Relaxed surfaces of InSb3Al2 (P3m1)

Miller indices refer to the conventional cell with roughly a = 4.4 Å, c = 10.9 Å. A slab's termination, or an adsorbate's site, needn't be the most stable one. Unless it was free, the lattice is the bulk crystal's, which may come from another functional.

A (11-20) slab (10 Al, 5 In and 15 Sb atoms), relaxed in r2SCAN+rVV10:
30
Lattice="7.6842 0 0 0 10.8848 0 0 0 23.213" pbc="T T F"
Sb 4.999 9.864 6.697
Sb 7.637 2.908 6.99
Sb 2.518 6.376 7.006
In 7.372 0.167 7.562
Al 4.849 7.427 7.721
Al 2.283 3.873 7.8
In 3.995 10.75 9.214
Al 6.543 3.599 9.339
Al 1.412 7.094 9.346
Sb 1.383 9.759 9.342
Sb 4 2.699 9.424
Sb 6.524 6.282 9.426
Sb 0.09 2.779 11.606
Al 2.674 3.566 11.606
Sb 2.653 6.265 11.606
Al 5.212 7.143 11.606
Sb 5.187 9.808 11.606
In 0.119 10.827 11.606
Sb 4 2.699 13.789
Sb 6.524 6.282 13.787
Al 6.543 3.599 13.874
Al 1.412 7.094 13.867
Sb 1.383 9.759 13.871
In 3.995 10.75 13.999
Al 2.283 3.873 15.413
Al 4.849 7.427 15.492
In 7.372 0.167 15.651
Sb 7.637 2.908 16.223
Sb 2.518 6.376 16.207
Sb 4.999 9.864 16.516

A (01-14) slab (10 Al, 5 In and 15 Sb atoms), relaxed in r2SCAN+rVV10 with the first 6 atoms held:
30
Lattice="4.4365 0 0 0 18.8326 0 0 0 23.42" pbc="T T F"
Sb 0 7.904 11.611
In 2.218 3.141 11.689
Al 2.218 9.435 11.666
Sb 0 14.116 11.705
Sb 0 1.487 11.809
Al 2.218 15.65 11.754
Sb 0 1.553 7.003
Sb 0 13.583 6.952
Sb 0 7.784 7.105
In 2.218 15.051 7.719
Al 2.218 2.779 7.812
Al 2.218 9.029 7.889
In 0 0.022 9.393
Sb 2.218 4.861 9.432
Al 0 6.384 9.391
Al 0 12.59 9.448
Sb 2.218 17.148 9.54
Sb 2.218 11.069 9.552
Sb 2.218 11.063 13.789
Al 0 12.579 13.908
Sb 2.218 17.27 13.904
Sb 2.218 4.725 14.031
Al 0 18.801 14.023
In 0 6.443 14.078
Al 2.218 15.163 15.494
Al 2.218 2.596 15.565
In 2.218 9.089 15.759
Sb 0 13.9 16.241
Sb 0 1.331 16.322
Sb 0 7.687 16.644

A (01-13) slab (10 Al, 5 In and 15 Sb atoms), relaxed in r2SCAN+rVV10 with the first 10 atoms held:
30
Lattice="4.4365 0 0 -2.2182 15.8536 0 0 0 26.8354" pbc="T T F"
Sb 2.218 4.734 11.483
Al 0 6.242 11.752
Sb 2.218 10.871 12.446
Al 0 12.384 12.709
Sb 0 1.146 13.417
In 2.218 2.8 13.531
Sb 0 7.527 14.121
Al 2.218 9.035 14.39
Sb 0 13.664 15.084
Al 2.218 15.177 15.347
Sb 2.216 5.226 7.094
Sb 2.222 11.074 7.712
Al -0.002 6.312 8.004
Sb -0.004 1.934 8.623
In 0.004 12.399 8.723
Al 2.216 3.376 9.094
Sb 0.003 8.161 9.918
Al 2.22 9.671 9.988
In 0.002 0.123 10.713
Sb 0.003 14.238 10.808
Sb 2.213 4.14 16.074
In -0.006 5.849 16.421
Sb 2.216 10.363 16.72
Al -0.003 11.839 17.034
Al 2.216 1.974 17.438
Sb -0.003 0.578 17.813
In 2.211 8.186 18.459
Al 2.213 14.077 19.037
Sb -0.008 6.672 19.151
Sb -0.006 12.759 19.582

A (11-22) slab (10 Al, 5 In and 15 Sb atoms), relaxed in r2SCAN+rVV10 with the first 12 atoms held:
30
Lattice="7.6842 0 0 0 11.7542 0 0 0 24.2026" pbc="T T F"
In 0 10.089 10.215
Sb 6.404 5.034 10.55
Al 1.281 5.818 10.87
Sb 0 0.943 11.278
Al 2.561 1.721 11.595
Sb 1.281 8.276 11.872
In 3.842 9.252 12.269
Sb 2.561 4.196 12.604
Al 5.123 4.981 12.924
Sb 3.842 0.106 13.333
Al 6.404 0.884 13.65
Sb 5.123 7.439 13.926
Sb 0.162 1.944 7.183
Sb 0.719 10.861 7.457
Al 2.193 3.252 8.239
Sb 2.237 5.899 8.325
In 3.253 10.927 8.516
Sb 4.03 1.745 9.321
Al 4.573 6.515 9.344
Al 6.589 2.537 9.495
Sb 5.044 9.103 9.662
In 0.081 8.455 14.453
Sb 6.437 3.352 14.588
Al 1.251 4.265 15.096
Al 2.037 0.454 15.25
Sb 7.417 11.032 15.554
In 3.562 6.389 15.99
Al 4.359 3.825 16.139
Sb 0.865 6.6 16.424
Sb 2.275 2.473 16.89
